Relaxed structures: Cu3Sc on amorphous HfO2

The learned potential PET-MAD made the oxide and the electrode by melting and quenching. DFT then relaxed the atoms toward forces of 0.1 eV/Å.

A periodic stack of oxide and electrode (Cu60Hf42O84Sc20), relaxed in r2SCAN:
206
Lattice="10.5 0 0 0 10.5 0 0 0 25.399" pbc="T T T"
O 10.124 9.851 0.015
O 8.524 2.866 0.168
Hf 3.592 5.51 0.236
Hf 5.079 10.485 0.364
O 6.635 9.059 0.861
O 0.872 2.038 1.05
Hf 6.577 6.859 0.961
O 10.306 7.596 1.12
O 0.336 4.482 1.604
O 5.248 5.492 1.582
O 3.131 4.088 1.711
O 8.63 0.528 1.757
O 2.859 6.686 1.84
O 4.195 9.34 1.81
O 1.489 9.842 1.806
Hf 10.02 9.385 2.083
O 5.647 0.944 2.184
O 8.258 6.228 2.228
Hf 10.266 6.116 2.511
Hf 1.633 3.134 2.62
O 6.189 7.503 2.881
Hf 2.803 8.483 2.946
Hf 6.409 9.465 2.915
Hf 4.086 5.335 3.25
O 8.432 8.636 3.332
O 2.51 1.502 3.488
Hf 8.708 1.577 3.523
O 0.777 7.699 3.48
Hf 4.489 1.451 3.759
O 10.085 0.041 3.856
O 10.47 2.691 3.877
O 4.787 3.454 3.928
O 2.231 4.551 4.089
O 9.572 5.357 4.209
Hf 7.767 6.655 4.242
O 3.726 7.137 4.298
O 4.922 10.003 4.299
O 7.392 0.272 4.355
O 7.641 3.07 4.363
O 5.923 5.647 4.517
O 2.079 9.552 4.703
Hf 1.079 0.865 5.174
Hf 8.784 9.492 5.338
O 6.727 8.151 5.43
Hf 9.306 3.78 5.521
O 9.405 7.61 5.511
Hf 6.079 3.802 5.581
Hf 0.935 8.027 5.604
O 5.161 1.661 5.747
O 9.531 1.652 5.87
O 7.825 5.183 6.019
Hf 5.025 7.031 5.956
O 2.337 2.247 6.061
Hf 2.253 4.452 6.111
O 1.807 6.385 6.203
Hf 5.829 10.217 6.233
O 4.247 4.99 6.337
O 0.085 9.851 6.261
O 0.346 4.101 6.747
O 4.42 8.79 6.652
O 7.748 10.157 6.918
Sc 3.756 1.829 7.521
Sc 8.829 1.135 7.855
Sc 7.851 5.492 8.037
Cu 6.692 3.012 8.057
Cu 1.082 9.383 8.144
Cu 1.509 6.95 8.17
Sc 4.524 4.942 8.534
Sc 3.908 8.845 8.592
Sc 0.39 3.713 8.737
Cu 9.715 7.913 8.749
Cu 5.686 0.376 9.04
Cu 1.207 1.067 9.037
Cu 6.013 7.089 8.997
Cu 7.557 9.134 9.105
Cu 8.399 3.195 9.691
Cu 2.654 2.962 9.771
Cu 3.366 0.657 9.942
Cu 2.276 5.425 9.855
Cu 10.315 5.915 9.891
Cu 9.856 10.141 9.853
Cu 5.347 2.646 9.957
Cu 6.507 4.891 10.316
Cu 8.105 6.946 10.329
Cu 7.651 0.766 10.494
Sc 1.334 8.105 10.506
Cu 4.145 6.882 10.63
Sc 10.4 1.87 11.219
Sc 6.184 8.75 11.299
Cu 8.916 4.833 11.488
Cu 3.461 9.318 11.46
Cu 5.144 0.862 11.613
Cu 1.044 4.273 11.586
Cu 9.086 8.839 11.634
Sc 3.941 3.999 11.831
Sc 7.18 2.865 12.113
Cu 2.611 1.215 12.194
Cu 2.396 6.128 12.234
Cu 10.45 6.639 12.289
Cu 0.756 10.049 12.365
Cu 6.052 5.648 12.493
Cu 8.781 0.476 12.849
Cu 8.091 6.96 12.757
Cu 4.332 7.39 13.009
Cu 10.06 3.487 13.31
Cu 1.893 8.122 13.357
Cu 6.46 0.781 13.706
Cu 4.355 2.086 13.741
Cu 2.06 3.139 13.722
Cu 7.272 9.032 13.701
Cu 8.209 4.875 13.881
Sc 4.068 9.924 13.888
Cu 3.826 5.317 14.204
Cu 5.874 3.888 14.31
Sc 9.844 8.53 14.254
Sc 0.249 1.27 14.595
Cu 8.13 2.417 14.611
Sc 1.046 5.509 14.551
Sc 6.322 6.78 14.899
Cu 1.763 9.599 15.3
Cu 8.28 0.121 15.36
Cu 3.256 7.498 15.366
Cu 2.831 1.28 15.555
Cu 3.706 3.418 15.685
Cu 9.771 3.74 15.762
Cu 9.061 6.305 15.751
Cu 6.126 9.405 15.783
Cu 7.444 4.242 16.087
Sc 5.878 1.697 16.163
Cu 0.915 7.629 16.388
Cu 3.891 9.742 16.468
Cu 1.47 3.167 16.608
Cu 5.149 4.992 16.564
Cu 2.747 5.471 16.693
Cu 10.252 9.883 16.685
Cu 9.998 1.702 17.115
Cu 0.386 5.42 17.178
Cu 7.055 6.144 17.396
Sc 8.21 8.527 17.374
Sc 4.675 7.589 17.739
Sc 1.899 0.311 17.854
O 5.498 1.711 18.213
Hf 3.943 3.084 18.407
O 7.976 10.057 18.827
O 10.479 5.219 19.141
O 7.552 7.136 19.096
O 5.311 8.93 19.236
O 2.787 1.575 19.305
Hf 0.796 3.437 19.253
Hf 6.165 0.232 19.39
O 2.657 4.284 19.484
O 4.789 6.501 19.466
Hf 9.78 10.462 19.55
O 1.379 9.885 19.849
O 9.988 1.948 19.977
O 5.099 3.826 20.121
Hf 9.013 6.123 20.102
O 9.746 8.31 20.309
O 8.148 4.379 20.446
Hf 6.104 7.629 20.597
O 7.104 1.457 20.749
Hf 3.79 5.366 20.767
Hf 2.906 0.365 21.022
O 4.842 0.421 21.041
Hf 1.178 8.112 21.034
Hf 6.676 3.341 21.198
O 2.057 6.334 21.218
O 0.84 3.456 21.409
O 6.916 9.379 21.377
O 9.639 0.111 21.654
O 7.761 6.947 21.771
O 2.875 8.97 21.806
O 10.135 6.096 21.868
O 4.77 6.975 22.029
Hf 9.869 2.113 22.12
Hf 8.775 8.795 22.328
O 3.27 4.306 22.412
O 2.426 1.372 22.597
Hf 6.372 0.51 22.65
Hf 1.226 4.992 22.718
O 0.367 8.555 22.746
O 5.401 2.392 22.837
O 6.945 4.529 22.823
O 7.958 2.063 23.021
O 9.734 3.91 23.26
Hf 8.593 5.745 23.363
Hf 3.813 8.073 23.516
Hf 3.523 2.722 23.67
O 7.914 10.046 23.655
O 5.002 9.752 23.779
O 8.931 7.636 24.028
O 10.464 1.531 24.116
O 2.379 6.553 24.089
O 1.885 3.784 24.431
Hf 6.718 3.43 24.488
O 0.022 5.698 24.519
Hf 0.495 7.724 24.631
O 2.214 9.065 24.63
O 4.765 3.929 24.867
O 6.487 1.275 24.951
O 4.872 7.06 24.992
Hf 8.613 0.835 25.052
O 7.445 5.39 25.09
O 3.421 1.17 25.228
Hf 10.459 3.528 25.215
Hf 1.519 0.346 25.373

A periodic stack of oxide and electrode (Cu60Hf42O84Sc20), relaxed in r2SCAN:
206
Lattice="10.5 0 0 0 10.5 0 0 0 25.8753" pbc="T T T"
Hf 7.752 6.894 0.015
O 9.425 8.151 0.252
O 6.514 8.885 0.342
Hf 7.01 0.304 0.434
O 4.94 1.206 0.402
Hf 5.503 3.282 0.488
O 7.196 2.269 1.052
Hf 2.505 7.416 1.081
O 1.14 5.818 1.19
O 3.8 9.194 1.341
O 8.736 10.497 1.263
O 2.546 1.095 1.587
Hf 0.659 1.897 1.606
O 6.945 6.98 1.917
O 4.159 3.211 2.039
O 9.545 3.325 1.999
O 4.203 6.674 2.015
Hf 5.468 8.365 2.093
Hf 9.769 8.962 2.112
O 6.295 4.319 2.207
O 1.331 8.624 2.185
O 6.077 10.381 2.386
Hf 4.371 1.225 2.488
O 9.43 6.787 2.571
Hf 10.466 5.04 2.782
O 0.229 0.351 2.928
Hf 7.781 3.089 2.867
O 1.379 3.348 2.953
Hf 4.512 4.95 3.199
O 8.399 8.876 3.693
Hf 7.721 6.741 3.825
O 8.497 4.763 3.872
O 2.666 5.58 3.911
Hf 1.702 9.823 3.955
O 3.233 0.711 4.107
O 5.65 1.66 4.092
O 8.254 1.586 4.193
O 5.834 8.509 4.224
O 0.553 8.173 4.449
Hf 6.975 10.425 4.355
O 5.889 5.741 4.452
O 0.391 5.421 4.725
O 3.039 8.469 4.798
Hf 1.909 3.729 4.939
O 4.064 3.707 4.855
O 10.386 3.108 5.297
Hf 1.983 6.764 5.474
O 8.648 6.844 5.635
O 0.657 10.479 5.681
Hf 9.618 1.345 5.81
Hf 4.345 1.563 5.807
Hf 9.726 8.568 5.855
O 8.346 10.131 5.946
Hf 9.248 4.747 6.064
Hf 4.621 8.657 6.089
O 5.865 10.45 6.073
Hf 5.257 4.962 6.339
O 4.018 6.689 6.302
O 2.423 2.251 6.412
O 7.272 4.504 6.372
O 2.065 4.938 6.567
O 3.507 10.283 6.71
O 5.303 2.907 6.93
O 0.57 7.401 6.873
Sc 1.851 0.485 7.583
Sc 7.222 10.017 7.831
Sc 7.062 3.123 7.948
Cu 9.67 2.351 8.132
Sc 1.676 3.773 8.176
Cu 9.829 10.307 8.484
Sc 10.096 7.34 8.645
Cu 6.784 5.851 8.652
Cu 9.416 4.64 8.801
Cu 5.695 8.078 8.917
Cu 4.989 4.373 9.407
Cu 3.339 8.424 9.545
Cu 1.872 6.481 9.636
Cu 8.11 1.243 9.673
Cu 4.695 10.409 9.687
Cu 1.002 9.078 9.817
Cu 3.267 2.056 9.945
Sc 0.445 1.646 10.314
Cu 8.429 6.359 10.349
Cu 5.635 2.076 10.384
Cu 8.996 9.37 10.522
Cu 2.661 4.258 10.568
Cu 3.989 6.273 10.717
Cu 2.535 -0.001 10.921
Sc 7.765 3.57 11.079
Sc 0.24 5.025 11.127
Cu 6.266 5.86 11.128
Cu 4.956 8.412 11.403
Sc 6.769 10.466 11.445
Cu 4.711 4.005 11.793
Cu 9.008 1.223 12.024
Cu 9.882 7.576 11.996
Sc 2.148 7.879 11.983
Cu 7.358 7.855 11.971
Cu 0.356 9.958 12.027
Cu 4.36 0.31 12.335
Cu 8.54 5.626 12.675
Sc 2.353 2.454 12.863
Cu 2.595 5.157 12.876
Cu 5.764 2.153 12.994
Cu 9.829 3.262 12.965
Cu 8.746 9.569 13.149
Cu 6.59 4.412 13.36
Sc 4.946 6.451 13.351
Cu 2.173 10.375 13.574
Cu 3.962 8.906 13.807
Cu 6.274 9.391 13.75
Cu 0.061 0.907 13.981
Cu 0.486 8.359 14.123
Cu 4.232 3.895 14.264
Sc 0.281 5.671 14.281
Sc 7.969 1.407 14.638
Cu 2.626 6.994 14.626
Sc 7.949 7.474 14.704
Cu 8.459 4.393 14.809
Sc 4.601 0.802 15.076
Cu 10.434 2.927 15.298
Cu 9.552 9.678 15.429
Cu 2.056 1.651 15.461
Cu 6.18 3.227 15.456
Cu 2.075 4.143 15.521
Cu 6.236 5.618 15.616
Cu 4.913 7.779 15.687
Sc 2.168 9.246 16.106
Cu 7.115 9.681 16.051
Cu 3.978 5.485 16.297
Cu 10.071 7.41 16.433
Cu 3.967 3.03 16.594
Cu 10.372 4.738 16.847
Cu 1.779 6.302 16.798
Cu 8.294 3.169 16.889
Cu 8.242 5.681 16.907
Cu 6.437 1.419 17.005
Cu 5.01 9.667 17.131
Cu 6.64 7.482 17.28
Cu 3.598 7.634 17.932
Sc 9.207 9.83 18.016
Sc 5.936 4.083 18.179
Cu 1.034 8.018 18.236
Sc 1.927 3.984 18.508
Hf 4.002 1.189 18.723
O 9.713 1.145 18.766
O 2.202 2.067 19.177
O 5.678 2.222 19.214
Hf 8.926 5.154 19.381
O 7.728 9.95 19.386
Hf 7.85 1.543 19.597
O 4.615 7.45 19.787
O 7.674 3.654 19.939
Hf 5.993 8.91 19.877
O 4.617 10.238 19.902
O 0.073 3.858 20.014
O 5.196 4.708 19.987
O 7.673 6.626 20.076
Hf 0.536 1.573 20.342
O 2.438 4.841 20.306
O 10.355 6.523 20.343
O 1.017 10.2 20.38
Hf 3.966 6.022 20.934
Hf 0.723 8.396 21.038
Hf 5.696 3.124 21.228
O 6.703 1.224 21.289
O 9.18 1.512 21.251
Hf 0.773 5.127 21.485
O 4.057 2.114 21.605
O 2.077 6.937 21.727
Hf 8.033 6.997 21.942
O 6.533 8.526 21.891
O 9.516 8.392 22.087
O 1.206 2.194 22.269
O 4.38 4.507 22.394
O 9.291 5.267 22.403
O 4.395 7.097 22.84
Hf 7.958 1.266 22.865
O 6.761 5.679 22.89
O 1.287 9.156 22.923
O 6.799 2.994 23.043
Hf 3.056 2.927 23.062
O 1.631 4.503 23.331
Hf 2.604 7.805 23.668
O 9.583 0.16 23.771
Hf 8.114 4.383 23.818
O 9.167 2.665 23.902
Hf 5.913 8.724 23.88
O 0.603 6.91 24.049
Hf 4.986 5.486 24.105
O 8.048 7.87 24.056
Hf 10.036 8.687 24.134
O 6.848 0.099 24.219
Hf 0.44 1.654 24.18
O 2.606 1.418 24.305
O 4.038 9.34 24.259
O 4.214 3.692 24.825
O 5.814 7.053 25.042
Hf 0.816 5.199 25.122
O 2.987 6.295 25.126
O 6.635 4.728 25.339
O 9.201 5.399 25.312
O 1.87 8.686 25.46
O 0.714 3.152 25.663
Hf 2.861 10.498 25.714
O 0.767 0.518 25.85

A periodic stack of oxide and electrode (Cu60Hf42O84Sc20), relaxed in r2SCAN:
206
Lattice="10.5 0 0 0 10.5 0 0 0 24.9629" pbc="T T T"
Hf 1.278 4.709 0.335
O 1.493 1.216 0.377
O 7.923 3.278 0.628
Hf 6.381 9.688 0.822
O 5.024 2.979 1.016
O 10.065 5.986 0.955
O 7.51 5.815 1.074
O 0.01 3.371 1.184
O 2.147 6.441 1.196
O 4.768 6.37 1.409
O 7.888 8.257 1.483
O 4.695 0.498 1.637
O 10.274 9.731 1.57
Hf 6.805 2.012 1.731
O 2.678 4.03 1.723
Hf 0.086 1.363 1.872
Hf 1.263 8.265 1.851
O 2.507 9.816 1.934
Hf 8.929 4.529 2.026
O 7.577 0.165 2.228
O 5.505 8.688 2.414
Hf 6.503 6.85 2.529
Hf 3.766 2.429 2.631
O 8.71 2.469 2.844
Hf 3.324 5.696 2.895
O 1.592 1.881 2.993
Hf 8.91 9.285 3.125
O 2.831 7.748 3.294
O 5.882 2.479 3.433
O 7.395 5.088 3.393
Hf 3.966 9.619 3.418
O 0.08 7.981 3.468
O 10.087 0.403 3.847
O 4.031 4.015 3.818
O 9.891 4.929 3.905
O 7.868 7.724 4.01
O 3.619 0.975 4.102
O 5.133 6.279 4.074
O 1.878 5.619 4.416
Hf 5.928 4.251 4.559
Hf 8.607 1.777 4.771
Hf 1.536 1.012 4.859
O 2.131 9.588 4.878
O 7.528 0.141 5.016
Hf 8.86 6.234 5.071
Hf 1.684 7.625 5.12
O 5.114 9.098 5.196
O 10.397 2.389 5.457
O 2.281 2.809 5.526
O 7.405 3.145 5.527
Hf 0.748 4.285 5.564
O 6.986 5.867 5.893
O 10.458 7.141 5.98
Hf 5.378 7.279 6.102
O 3.369 7.026 6.221
Hf 6.048 0.015 6.372
O 5.132 4.187 6.448
O 9.435 4.809 6.53
O 4.428 1.206 6.907
Hf 3.601 3.107 7.001
Sc 7.413 4.266 7.257
O 1.937 4.608 7.285
Cu 10.311 1.472 7.475
Cu 1.15 9.993 7.818
Cu 7.205 8.689 7.908
Cu 0.323 7.665 8.029
Sc 2.915 6.416 8.134
Cu 7.947 1.246 8.175
Cu 9.417 5.594 8.515
Cu 9.276 9.771 8.505
Cu 4.967 8.367 8.645
Sc 3.717 0.48 8.753
Cu 5.032 4.855 8.998
Cu 6.655 6.605 8.96
Cu 5.966 2.498 9.076
Sc 1.125 4.038 9.139
Cu 9.171 3.075 9.166
Cu 2.595 8.689 9.323
Cu 6.347 10.414 9.415
Cu 3.635 2.973 9.62
Cu 7.399 4.499 9.943
Sc 0.404 0.961 10.004
Cu 0.926 6.459 10.133
Sc 8.889 7.465 10.158
Cu 0.487 8.929 10.239
Cu 3.002 5.202 10.707
Cu 4.841 6.83 10.699
Cu 4.486 9.389 10.807
Sc 7.529 1.823 10.908
Cu 6.661 8.448 10.925
Cu 9.526 5.076 10.998
Cu 8.742 10.018 10.992
Cu 4.854 1.294 11.176
Cu 2.095 2.592 11.229
Sc 5.278 4.103 11.491
Cu 2.433 0.087 11.567
Cu 9.942 2.819 11.599
Cu 7.148 6.155 11.773
Sc 2.56 7.89 11.916
Cu 10.478 7.155 12.306
Cu 7.884 3.897 12.496
Cu 0.177 9.614 12.533
Cu 6.576 10.277 12.464
Sc 1.191 4.677 12.646
Cu 0.787 1.426 12.936
Cu 8.442 8.465 12.919
Cu 3.989 5.918 12.967
Cu 4.274 10.024 13.11
Cu 6.188 2.13 13.261
Sc 3.48 2.139 13.41
Sc 5.973 7.662 13.609
Sc 8.697 0.764 13.775
Cu 5.98 4.761 13.978
Cu 9.817 3.296 14.057
Sc 8.761 5.829 14.077
Cu 2.031 6.785 14.251
Sc 1.892 10.016 14.549
Cu 3.107 4.467 14.562
Cu 10.417 7.788 14.661
Cu 3.827 8.298 14.835
Cu 7.557 3.174 14.92
Cu 1.408 2.657 15.001
Sc 5.706 0.174 15.304
Cu 0.703 5.129 15.447
Cu 8.005 8.374 15.397
Cu 5.157 2.953 15.481
Cu 4.593 6.041 15.583
Cu 9.923 9.823 15.665
Cu 9.835 1.743 16.002
Cu 3.31 1.437 16.095
Cu 7.06 5.911 16.083
Cu 9.079 4.267 16.318
Cu 5.781 8.105 16.419
Cu 7.358 1.647 16.692
Cu 1.354 0.2 16.929
Sc 2.371 7.207 16.907
Cu 3.814 9.725 16.903
Sc 2.76 3.865 17.04
Sc 9.545 6.857 17.238
Cu 6.219 10.151 17.792
Sc 9.095 0.002 18.144
Hf 5.092 2.047 18.44
O 4.33 3.886 18.351
O 0.87 7.177 18.353
O 6.51 6.509 18.507
O 3.563 7.715 18.522
O 1.488 3.344 18.621
O 6.984 2.988 18.741
O 9.034 8.354 18.788
O 0.603 10.268 18.849
O 9.525 5.302 18.888
Hf 4.431 5.885 18.998
Hf 7.57 4.905 19.229
Hf 1.079 5.247 19.226
O 7.506 10.383 19.489
O 3.245 0.971 19.597
Hf 1.082 1.643 19.565
O 9.543 1.69 19.553
Hf 7.179 8.204 19.686
Hf 3.823 9.287 19.752
Hf 0.337 8.476 19.863
Hf 7.656 1.785 20.333
O 2.863 5.674 20.299
O 5.681 4.995 20.425
O 5.534 1.821 20.482
O 5.238 7.96 20.529
O 2.123 8.866 20.741
O 7.875 6.364 20.798
O 8.08 3.857 21.139
O 0.828 4.294 21.084
O 0.254 6.89 21.175
Hf 3.807 1.523 21.538
O 1.632 1.726 21.495
O 7.39 8.893 21.619
O 10.167 9.522 21.571
O 4.441 10.064 21.697
Hf 9.721 5.182 21.963
O 3.793 3.533 22.065
O 7.786 1.064 22.203
Hf 2.413 5.087 22.215
Hf 6.551 5.284 22.155
Hf 5.631 8.634 22.528
O 2.837 7.12 22.757
Hf 1.251 8.419 22.779
Hf 8.749 9.8 22.928
O 9.758 3.226 23.102
O 5.467 6.699 23.149
O 1.775 10.323 23.231
O 6.234 3.599 23.334
O 8.276 5.781 23.336
Hf 0.788 1.758 23.397
O 0.707 5.588 23.422
O 3.915 1.374 23.697
Hf 8.004 2.43 23.746
O 9.94 8.294 23.848
O 1.93 3.318 23.891
O 9.518 0.866 24.105
Hf 4.338 3.299 24.136
O 7.255 8.795 24.072
O 3.424 5.123 24.197
O 4.681 9.002 24.487
Hf 3.733 7.038 24.702
O 6.812 0.995 24.841
O 2.124 8.464 24.798
Hf 8.641 7.037 24.876
Hf 3.01 10.394 24.936

A periodic stack of oxide and electrode (Cu60Hf42O84Sc20), relaxed in r2SCAN:
206
Lattice="10.5 0 0 0 10.5 0 0 0 25.7591" pbc="T T T"
Hf 5.638 4.231 0.147
O 9.021 8.172 0.052
O 4.692 0.194 0.225
Hf 3.193 1.778 0.403
Hf 3.363 6.924 0.392
Hf 7.354 6.974 0.628
O 1.248 1.198 0.669
O 9.049 2.743 0.956
O 9.184 5.886 1.041
O 7.176 10.062 1
O 1.573 6.265 1.28
O 5.478 7.566 1.42
Hf 7.305 1.678 1.523
O 0.631 9.291 1.524
O 5.442 2.684 1.57
O 4.072 5.384 1.576
O 3.153 8.637 1.564
O 6.787 5.224 1.739
O 2.94 3.123 1.936
Hf 9.134 9.391 1.908
Hf 5.05 9.591 1.878
Hf 9.035 4.339 2.261
O 3.374 0.603 2.454
O 7.945 7.82 2.491
O 0.447 3.728 2.584
Hf 2.224 4.942 2.655
O 8.717 0.635 2.768
O 5.948 0.725 3.001
O 7.673 3.033 3.002
Hf 1.932 9.746 2.998
Hf 5.42 5.818 3.224
Hf 4.368 2.353 3.328
O 9.823 8.992 3.82
O 0.913 0.794 3.919
O 4.702 9.139 3.89
O 3.513 6.059 4.022
O 5.602 4.017 4.167
O 8.741 5.223 4.188
Hf 0.884 2.727 4.324
O 2.845 3.449 4.357
O 1.018 5.233 4.43
Hf 8.183 7.635 4.474
O 6.281 6.938 4.591
O 2.099 8.649 4.749
Hf 9.192 0.389 4.782
O 9.496 2.546 4.854
Hf 5.875 0.052 4.992
Hf 7.491 3.395 4.986
O 4.444 1.433 5.136
O 7.652 9.454 5.064
O 7.34 1.455 5.391
Hf 3.961 8.071 5.54
Hf 2.69 4.983 5.843
Hf 10.059 5.254 5.925
O 9.536 7.208 5.958
O 0.95 3.609 6.31
Hf 0.746 8.43 6.345
O 10.324 10.171 6.271
O 5.196 9.341 6.482
O 8.241 4.359 6.632
O 3.961 6.388 6.585
O 1.307 6.293 6.746
Cu 3.877 2.084 6.911
Cu 2.541 9.21 8.231
Sc 1.228 3.12 8.269
Cu 3.659 4.034 8.264
Sc 2.857 6.724 8.343
Cu 0.558 0.035 8.381
Sc 5.104 9.916 8.439
Sc 7.584 3.967 8.555
Cu 8.389 9.544 8.567
Cu 9.29 1.571 8.711
Cu 5.28 2.45 8.846
Cu 3.035 1.153 9.079
Cu 6.474 7.113 9.208
Cu 0.338 8.325 9.45
Cu 7.144 1.165 9.567
Cu 5.261 5.109 9.909
Cu 2.444 4.917 10.139
Cu 0.878 1.579 10.276
Cu 9.532 3.297 10.268
Sc 10.394 5.763 10.254
Cu 8.511 7.672 10.338
Cu 4.325 7.982 10.306
Cu 6.704 9.316 10.409
Cu 3.85 3.141 10.718
Sc 9.336 10.309 10.739
Cu 4.957 0.882 10.837
Cu 7.723 5.281 10.859
Sc 2.372 9.748 10.895
Cu 6.309 3.143 11.089
Cu 2.035 7.113 11.092
Cu 6.089 6.977 11.54
Cu 7.113 0.941 11.956
Cu 2.855 1.535 12.04
Cu 10.36 7.991 12.005
Sc 1.236 3.623 12.149
Sc 3.954 5.421 12.39
Cu 0.51 0.963 12.477
Sc 8.519 3.002 12.713
Cu 9.411 5.557 12.827
Cu 8 7.515 12.829
Sc 5.684 9.457 12.763
Cu 3.4 8.098 12.851
Cu 6.688 4.971 13.04
Cu 8.927 9.845 13.257
Cu 1.302 6.28 13.379
Sc 4.915 2.404 13.773
Cu 3.385 10.478 13.763
Cu 5.608 7.136 13.967
Sc 1.063 9.435 13.986
Cu 9.875 1.482 14.435
Cu 1.79 2.017 14.365
Cu 7.394 0.889 14.468
Cu 2.667 4.369 14.6
Cu 9.81 7.455 14.575
Cu 7.331 8.785 14.837
Sc 10.476 4.304 14.985
Cu 5.204 4.877 15.02
Cu 7.251 3.372 15.095
Sc 3.232 7.005 15.225
Cu 5.271 10.238 15.221
Sc 7.606 6.071 15.355
Cu 9.332 9.883 15.687
Cu 3.394 1.322 16.031
Cu 2.991 9.503 16.052
Cu 0.926 0.533 16.355
Cu 5.876 1.775 16.485
Cu 3.912 3.534 16.528
Cu 5.661 7.965 16.452
Sc 8.885 1.805 16.746
Cu 9.969 6.339 16.83
Cu 1.353 2.763 16.922
Cu 7.085 10.193 16.869
Cu 8.32 8.118 17.006
Sc 0.723 8.513 17.03
Cu 4.528 5.802 17.208
Sc 1.854 5.251 17.518
Cu 4.758 10.18 17.576
Cu 9.735 4.202 17.76
Cu 3.595 7.934 17.826
Sc 6.142 3.86 18.265
O 9.019 1.497 18.712
O 7.976 4.283 18.846
O 0.443 8.823 18.997
Hf 0.09 0.31 19.309
Hf 7.286 0.836 19.444
O 5.842 2.269 19.637
O 1.735 5.623 19.561
O 5.773 5.195 19.905
Hf 0.105 6.984 19.855
O 3.791 7.835 19.948
Hf 3.895 5.841 19.987
O 3.276 3.83 20.211
O 8.582 7.271 20.184
O 6.318 9.659 20.165
O 8.865 10.138 20.343
O 3.238 0.646 20.374
Hf 7.745 5.356 20.538
Hf 1.22 3.805 20.647
O 0.053 2.191 20.779
O 9.905 5.075 20.797
Hf 4.367 9.498 20.775
Hf 4.362 2.343 21.023
O 0.727 10.394 21.243
Hf 7.581 8.622 21.377
O 0.998 7.416 21.521
O 7.606 1.458 21.59
O 6.897 6.736 21.964
Hf 9.541 0.853 22.079
O 2.577 2.569 22.239
O 7.821 4.246 22.245
O 3.785 6.141 22.245
Hf 2.218 0.581 22.412
O 4.502 0.713 22.429
O 5.619 8.773 22.427
O 3.024 9.159 22.366
O 5.257 3.35 22.517
O 1.214 4.572 22.498
O 8.661 9.53 22.866
Hf 9.699 4.668 22.972
Hf 2.249 7.373 22.979
Hf 6.959 2.538 23.21
O 9.188 2.467 23.503
Hf 5.593 6.797 23.524
O 0.485 0.744 23.646
O 9.649 6.49 23.601
Hf 2.995 4.141 23.744
O 6.601 0.543 24.047
Hf 4.75 9.966 24.015
O 3.991 7.981 24.449
O 2.77 0.199 24.468
O 2.056 5.914 24.543
O 1.175 8.177 24.64
O 4.428 5.465 24.727
Hf 7.919 9.716 24.745
O 6.541 8.251 24.764
O 1.85 3.019 24.929
O 10.245 4.421 24.934
O 6.828 5.715 24.87
O 4.262 2.992 24.96
Hf 10.392 2.404 25.249
O 6.964 2.892 25.247
Hf 0.929 10.035 25.328
Hf 0.06 6.444 25.376
O 9.472 0.247 25.619
